Relaxed structures from a DFT study of Cu substituting for Al at the Σ11 (113)[1-10] symmetric tilt grain boundary in L12 Al3Sc

They can include metastable forms and reference structures, such as a clean host or a free molecule. Learned potentials proposed many of the starting structures, and made any amorphous part.

A slab (Al131CuSc44), relaxed in r2SCAN with the first 24 atoms held:
176
Lattice="11.5587 0 0 -2.8897 9.5839 0 0 0 39.16" pbc="T T F"
Sc -1.445 7.403 18.724
Sc 4.334 7.403 18.724
Al -0.007 2.579 18.839
Al 2.896 2.579 18.839
Al 5.773 2.579 18.839
Al 8.675 2.579 18.839
Al 1.444 7.412 18.81
Al 7.224 7.412 18.81
Al 4.334 4.71 20.189
Al 10.114 4.71 20.189
Sc 1.444 4.84 20.193
Sc 7.224 4.84 20.193
Al 0.034 9.574 20.193
Al 2.855 9.574 20.193
Al 5.814 9.574 20.193
Al 8.635 9.574 20.193
Al -0.008 2.581 21.546
Al 2.897 2.581 21.546
Al 5.772 2.581 21.546
Al 8.677 2.581 21.546
Al 1.444 7.412 21.581
Al 7.224 7.412 21.581
Sc -1.445 7.401 21.663
Sc 4.334 7.401 21.663
Cu 4.332 7.653 6.104
Al 5.831 9.545 6.431
Al 2.837 9.555 6.432
Sc 1.435 4.757 6.481
Sc 7.235 4.754 6.477
Al 4.336 5.071 6.522
Al -1.444 4.951 6.553
Al 8.621 9.546 6.571
Al 0.056 9.558 6.571
Al 1.444 2.119 7.545
Al 7.226 2.099 7.561
Sc 4.346 2.246 7.617
Sc 10.106 2.202 7.641
Al -0.016 6.996 7.634
Al 8.685 6.988 7.637
Al 2.764 6.987 7.756
Al 5.904 6.982 7.755
Al 8.672 4.347 8.926
Al -0.005 4.35 8.926
Al 2.894 4.374 8.92
Al 5.779 4.371 8.917
Sc -1.444 9.133 9.002
Sc 4.336 9.124 9.005
Al 1.444 9.163 8.966
Al 7.227 9.154 8.975
Al 0.011 1.764 10.144
Al 2.884 1.766 10.134
Al 5.789 1.756 10.138
Al 8.657 1.753 10.145
Al -1.444 6.514 10.13
Sc 1.434 6.52 10.229
Al 4.335 6.514 10.166
Sc 7.235 6.518 10.23
Al 1.445 3.926 11.428
Sc 4.335 3.923 11.412
Al 7.225 3.921 11.426
Sc 10.114 3.927 11.42
Al 0 8.71 11.428
Al 2.894 8.711 11.434
Al 5.774 8.71 11.436
Al 8.675 8.708 11.429
Sc 1.447 1.319 12.637
Al 4.335 1.314 12.641
Sc 7.223 1.32 12.645
Al 10.114 1.313 12.641
Al -0.006 6.096 12.672
Al 2.894 6.095 12.67
Al 5.774 6.095 12.67
Al 8.677 6.097 12.671
Al -0.002 3.49 13.894
Al 2.894 3.491 13.892
Al 5.775 3.491 13.893
Al 8.673 3.49 13.895
Al -1.444 8.285 13.894
Sc 1.445 8.287 13.887
Al 4.334 8.283 13.895
Sc 7.224 8.287 13.886
Al 0.003 0.882 15.118
Al 2.887 0.883 15.118
Al 5.78 0.883 15.121
Al 8.667 0.882 15.121
Al 1.445 5.669 15.143
Al 7.225 5.668 15.143
Sc -1.444 5.661 15.165
Sc 4.335 5.662 15.164
Al 2.886 7.85 16.343
Al 5.782 7.85 16.343
Al 8.667 7.85 16.342
Al 0.002 7.85 16.342
Sc 1.445 3.052 16.357
Al 4.334 3.052 16.384
Sc 7.224 3.052 16.358
Al 10.114 3.051 16.386
Sc 4.333 0.419 17.576
Sc 10.114 0.418 17.575
Al 1.445 0.47 17.633
Al 7.224 0.471 17.635
Al 0.009 5.195 17.641
Al 2.88 5.196 17.642
Al 5.789 5.196 17.641
Al 8.659 5.196 17.642
Al 0.009 5.197 22.747
Al 2.88 5.198 22.748
Al 5.789 5.197 22.748
Al 8.659 5.197 22.747
Sc 4.335 0.421 22.808
Sc 10.113 0.42 22.805
Al 1.444 0.471 22.755
Al 7.224 0.469 22.753
Sc 7.223 3.049 24.02
Sc 1.446 3.054 24.022
Al 4.335 3.054 24.009
Al 10.114 3.053 24.007
Al 0.002 7.857 24.05
Al 5.78 7.854 24.047
Al 8.666 7.855 24.046
Al 2.887 7.855 24.05
Sc -1.442 5.669 25.23
Al 1.447 5.675 25.242
Sc 4.332 5.671 25.235
Al 7.221 5.67 25.227
Al 0 0.883 25.26
Al 2.887 0.882 25.264
Al 5.783 0.882 25.27
Al 8.668 0.883 25.264
Al 0.002 3.497 26.491
Al 2.889 3.499 26.497
Al 5.782 3.489 26.492
Al 8.667 3.49 26.492
Al -1.447 8.284 26.505
Sc 1.45 8.293 26.516
Al 4.333 8.279 26.52
Sc 7.217 8.289 26.506
Sc 1.442 1.327 27.731
Al 4.334 1.315 27.742
Sc 7.228 1.306 27.748
Al 10.113 1.32 27.72
Al 0.015 6.098 27.722
Al 2.894 6.104 27.746
Al 5.768 6.092 27.723
Al 8.667 6.087 27.694
Sc 4.345 3.921 28.948
Al 1.456 3.927 29.018
Al 7.227 3.894 29.013
Sc 10.128 3.92 28.951
Al 0.001 8.737 28.982
Al 2.895 8.714 29.034
Al 5.777 8.717 29.013
Al 8.653 8.74 28.976
Sc 7.24 6.495 30.103
Al -1.47 6.556 30.128
Al 0.012 1.769 30.209
Al 2.888 1.772 30.221
Al 5.809 1.768 30.231
Al 8.67 1.752 30.23
Sc 1.44 6.539 30.201
Al 4.334 6.521 30.317
Al 1.4 9.157 31.438
Al 2.925 4.359 31.515
Al 8.715 4.391 31.532
Al 7.213 9.103 31.475
Sc -1.478 9.23 31.457
Al 0.034 4.402 31.594
Al 5.784 4.395 31.555
Sc 4.319 9.195 31.565
Al -0.215 6.918 32.517
Al 1.463 2.361 32.616
Al 7.248 2.374 32.614
Al 5.879 6.984 32.647
Al 8.66 6.967 32.573
Sc 4.353 2.134 32.659
Sc 10.137 2.111 32.654

A slab (Al131CuSc44), relaxed in r2SCAN with the first 24 atoms held:
176
Lattice="11.5587 0 0 -2.8897 9.5839 0 0 0 39.16" pbc="T T F"
Sc -1.445 7.403 18.724
Sc 4.334 7.403 18.724
Al -0.007 2.579 18.839
Al 2.896 2.579 18.839
Al 5.773 2.579 18.839
Al 8.675 2.579 18.839
Al 1.444 7.412 18.81
Al 7.224 7.412 18.81
Al 4.334 4.71 20.189
Al 10.114 4.71 20.189
Sc 1.444 4.84 20.193
Sc 7.224 4.84 20.193
Al 0.034 9.574 20.193
Al 2.855 9.574 20.193
Al 5.814 9.574 20.193
Al 8.635 9.574 20.193
Al -0.008 2.581 21.546
Al 2.897 2.581 21.546
Al 5.772 2.581 21.546
Al 8.677 2.581 21.546
Al 1.444 7.412 21.581
Al 7.224 7.412 21.581
Sc -1.445 7.401 21.663
Sc 4.334 7.401 21.663
Sc 1.447 4.729 6.496
Sc 7.226 4.729 6.496
Al -1.442 4.984 6.55
Al 4.337 4.984 6.55
Al 0.083 9.556 6.59
Al 2.81 9.558 6.589
Al 5.862 9.556 6.59
Al 8.589 9.557 6.589
Al 1.446 2.105 7.559
Al 7.225 2.105 7.559
Al 0.027 6.992 7.623
Al 2.866 6.992 7.622
Al 5.806 6.992 7.623
Al 8.646 6.992 7.622
Sc 4.336 2.245 7.658
Sc 10.115 2.245 7.659
Al 0.001 4.365 8.935
Al 2.892 4.365 8.937
Al 5.78 4.365 8.935
Al 8.671 4.365 8.937
Sc -1.443 9.122 8.988
Sc 4.336 9.122 8.988
Al 1.446 9.155 8.992
Al 7.226 9.155 8.992
Al 2.879 1.759 10.149
Al 8.658 1.759 10.149
Al -1.443 6.514 10.123
Al 4.336 6.514 10.123
Al 0.014 1.76 10.15
Al 5.793 1.76 10.15
Sc 1.446 6.52 10.216
Sc 7.226 6.52 10.216
Al 1.446 3.928 11.433
Sc 4.336 3.929 11.42
Al 7.225 3.928 11.433
Sc 10.115 3.929 11.42
Al -0.004 8.706 11.429
Al 2.897 8.706 11.428
Al 5.775 8.706 11.429
Al 8.677 8.706 11.428
Sc 1.446 1.319 12.645
Al 4.336 1.313 12.64
Sc 7.225 1.319 12.645
Al 10.115 1.313 12.64
Al -0.005 6.099 12.666
Al 2.897 6.1 12.666
Al 5.775 6.099 12.666
Al 8.676 6.1 12.666
Al -0.003 3.492 13.894
Al 2.894 3.492 13.894
Al 5.776 3.492 13.894
Al 8.674 3.492 13.894
Al -1.444 8.284 13.896
Sc 1.445 8.288 13.885
Al 4.335 8.284 13.896
Sc 7.225 8.288 13.885
Al 0.002 0.883 15.119
Al 2.888 0.883 15.119
Al 5.781 0.883 15.119
Al 8.667 0.883 15.12
Al 1.446 5.67 15.141
Al 7.225 5.67 15.141
Sc -1.444 5.663 15.163
Sc 4.335 5.663 15.163
Al 0.002 7.851 16.343
Al 2.887 7.851 16.342
Al 5.782 7.85 16.343
Al 8.666 7.85 16.342
Sc 1.445 3.053 16.357
Al 4.335 3.052 16.385
Sc 7.224 3.053 16.358
Al 10.114 3.052 16.385
Sc 4.334 0.419 17.575
Sc 10.113 0.419 17.576
Al 1.445 0.471 17.634
Al 7.224 0.471 17.634
Al 0.01 5.196 17.64
Al 2.88 5.196 17.641
Al 5.789 5.196 17.64
Al 8.659 5.197 17.641
Al 0.009 5.195 22.746
Al 2.879 5.196 22.747
Al 5.788 5.195 22.746
Al 8.659 5.195 22.745
Sc 4.334 0.42 22.805
Sc 10.114 0.419 22.805
Al 1.445 0.469 22.753
Al 7.223 0.469 22.752
Al 4.334 3.05 24.011
Sc 7.223 3.049 24.02
Al 10.114 3.05 24.008
Sc 1.445 3.051 24.024
Al 5.779 7.853 24.048
Al 8.669 7.853 24.048
Al 0.001 7.854 24.052
Al 2.886 7.853 24.051
Sc -1.443 5.665 25.232
Al 1.445 5.672 25.236
Sc 4.332 5.666 25.233
Al 7.223 5.669 25.221
Al 0.005 0.875 25.263
Al 2.885 0.878 25.264
Al 5.78 0.877 25.263
Al 8.665 0.875 25.262
Al 0.007 3.49 26.495
Al 2.884 3.492 26.499
Al 5.78 3.485 26.493
Al 8.665 3.484 26.489
Al -1.446 8.275 26.523
Sc 1.444 8.29 26.515
Al 4.334 8.272 26.526
Sc 7.223 8.281 26.504
Sc 1.443 1.312 27.743
Al 4.332 1.317 27.72
Sc 7.224 1.305 27.737
Al 10.114 1.314 27.709
Al 0.012 6.085 27.727
Al 2.875 6.084 27.731
Al 5.782 6.081 27.708
Al 8.668 6.082 27.703
Sc 10.113 3.904 28.939
Al 1.439 3.896 29.047
Sc 4.333 3.91 28.957
Al 7.227 3.872 29.028
Al 0.011 8.723 29.006
Al 2.873 8.726 29.011
Al 5.804 8.724 29.016
Al 8.643 8.722 29.013
Al -1.458 6.533 30.145
Sc 7.229 6.464 30.116
Al 4.348 6.551 30.149
Al -0.031 1.702 30.221
Al 8.698 1.705 30.214
Al 2.886 1.753 30.225
Al 5.774 1.756 30.217
Sc 1.439 6.505 30.213
Cu 7.222 9.091 31.246
Sc -1.427 9.224 31.479
Sc 4.31 9.249 31.485
Al -0.038 4.341 31.562
Al 2.9 4.373 31.574
Al 5.752 4.406 31.568
Al 8.714 4.369 31.55
Al 1.442 9.059 31.628
Al 5.817 7.105 32.48
Al 8.641 7.062 32.481
Sc 10.102 1.987 32.65
Al 1.433 2.342 32.61
Al 7.23 2.383 32.598
Al -0.181 6.922 32.559
Al 3.073 6.942 32.559
Sc 4.338 2.113 32.662

A slab (Al131CuSc44), relaxed in r2SCAN with the first 24 atoms held:
176
Lattice="11.5587 0 0 -2.8897 9.5839 0 0 0 39.16" pbc="T T F"
Sc -1.445 7.403 18.724
Sc 4.334 7.403 18.724
Al -0.007 2.579 18.839
Al 2.896 2.579 18.839
Al 5.773 2.579 18.839
Al 8.675 2.579 18.839
Al 1.444 7.412 18.81
Al 7.224 7.412 18.81
Al 4.334 4.71 20.189
Al 10.114 4.71 20.189
Sc 1.444 4.84 20.193
Sc 7.224 4.84 20.193
Al 0.034 9.574 20.193
Al 2.855 9.574 20.193
Al 5.814 9.574 20.193
Al 8.635 9.574 20.193
Al -0.008 2.581 21.546
Al 2.897 2.581 21.546
Al 5.772 2.581 21.546
Al 8.677 2.581 21.546
Al 1.444 7.412 21.581
Al 7.224 7.412 21.581
Sc -1.445 7.401 21.663
Sc 4.334 7.401 21.663
Sc 1.446 4.728 6.496
Sc 7.226 4.728 6.496
Al -1.443 4.983 6.55
Al 4.336 4.983 6.55
Al 0.082 9.555 6.59
Al 2.809 9.556 6.589
Al 5.862 9.555 6.59
Al 8.589 9.556 6.589
Al 1.446 2.104 7.559
Al 7.225 2.104 7.559
Al 0.027 6.991 7.623
Al 2.866 6.991 7.622
Al 5.806 6.991 7.623
Al 8.645 6.991 7.622
Sc 4.336 2.244 7.658
Sc 10.115 2.244 7.658
Al 0 4.364 8.935
Al 2.891 4.364 8.937
Al 5.779 4.364 8.935
Al 8.671 4.364 8.937
Sc -1.444 9.121 8.988
Sc 4.336 9.121 8.988
Al 1.446 9.154 8.992
Al 7.225 9.154 8.992
Al 2.878 1.758 10.149
Al 8.658 1.758 10.149
Al -1.444 6.513 10.123
Al 4.336 6.513 10.122
Al 0.013 1.758 10.15
Al 5.793 1.759 10.15
Sc 1.446 6.519 10.216
Sc 7.225 6.519 10.216
Al 1.446 3.927 11.432
Sc 4.335 3.928 11.42
Al 7.225 3.927 11.432
Sc 10.115 3.928 11.42
Al -0.004 8.705 11.428
Al 2.897 8.705 11.428
Al 5.775 8.705 11.428
Al 8.676 8.705 11.428
Sc 1.446 1.318 12.644
Al 4.335 1.313 12.64
Sc 7.225 1.318 12.644
Al 10.115 1.312 12.64
Al -0.005 6.099 12.665
Al 2.897 6.099 12.665
Al 5.774 6.098 12.665
Al 8.676 6.099 12.665
Al -0.003 3.491 13.893
Al 2.894 3.491 13.894
Al 5.776 3.491 13.894
Al 8.673 3.491 13.894
Al -1.444 8.283 13.895
Sc 1.445 8.287 13.885
Al 4.335 8.283 13.895
Sc 7.224 8.287 13.885
Al 0.002 0.883 15.119
Al 2.887 0.882 15.119
Al 5.781 0.883 15.119
Al 8.667 0.882 15.119
Al 1.445 5.669 15.14
Al 7.225 5.669 15.14
Sc -1.444 5.663 15.162
Sc 4.335 5.663 15.162
Al 0.002 7.85 16.342
Al 2.887 7.85 16.342
Al 5.782 7.85 16.343
Al 8.666 7.85 16.342
Sc 1.445 3.052 16.357
Al 4.335 3.052 16.385
Sc 7.225 3.052 16.357
Al 10.114 3.052 16.385
Sc 4.334 0.418 17.575
Sc 10.113 0.418 17.575
Al 1.445 0.47 17.633
Al 7.224 0.47 17.633
Al 0.01 5.196 17.64
Al 2.88 5.196 17.641
Al 5.789 5.196 17.64
Al 8.659 5.196 17.641
Al 0.009 5.196 22.747
Al 2.879 5.197 22.747
Al 5.788 5.197 22.746
Al 8.658 5.197 22.744
Sc 4.334 0.42 22.808
Sc 10.115 0.419 22.804
Al 1.446 0.469 22.756
Al 7.224 0.47 22.752
Sc 1.447 3.05 24.022
Al 4.335 3.055 24.006
Sc 7.223 3.051 24.024
Al 10.114 3.05 24.007
Al 5.78 7.854 24.048
Al 8.667 7.854 24.048
Al 0 7.855 24.052
Al 2.886 7.855 24.052
Sc -1.448 5.666 25.23
Al 1.443 5.675 25.229
Sc 4.334 5.667 25.236
Al 7.223 5.674 25.224
Al 0.005 0.876 25.262
Al 2.892 0.882 25.272
Al 5.782 0.881 25.268
Al 8.667 0.876 25.256
Al 0.003 3.49 26.491
Al 2.886 3.492 26.494
Al 5.783 3.491 26.5
Al 8.662 3.492 26.49
Al -1.446 8.278 26.521
Sc 1.443 8.298 26.517
Al 4.331 8.28 26.526
Sc 7.22 8.288 26.508
Sc 1.449 1.316 27.738
Sc 7.239 1.315 27.714
Al 10.114 1.315 27.715
Al 0.002 6.089 27.714
Al 2.877 6.103 27.713
Al 5.787 6.086 27.714
Al 8.654 6.08 27.716
Al 4.365 1.33 27.783
Sc 4.318 3.935 28.927
Sc 10.101 3.903 28.936
Al 1.44 3.896 29.031
Al 0 8.725 28.991
Al 5.783 8.734 29.003
Al 8.653 8.725 28.999
Al 2.865 8.795 29.032
Al 7.187 3.844 29.082
Al -1.447 6.537 30.147
Al 4.324 6.556 30.146
Al 2.946 1.749 30.208
Cu 5.751 1.729 30.175
Al 8.628 1.739 30.198
Al -0.005 1.752 30.209
Sc 1.441 6.514 30.153
Sc 7.218 6.498 30.161
Al 5.734 4.349 31.49
Al -0.033 4.381 31.527
Al 2.913 4.376 31.517
Al 8.696 4.391 31.536
Al 1.462 9.115 31.532
Sc -1.442 9.224 31.479
Sc 4.336 9.213 31.502
Al 7.222 9.067 31.59
Al 7.19 2.348 32.489
Al 5.682 6.921 32.545
Al 8.767 6.949 32.543
Al -0.066 6.968 32.544
Sc 10.09 2.113 32.636
Al 1.444 2.366 32.582
Al 2.948 6.962 32.55
Sc 4.338 2.115 32.657
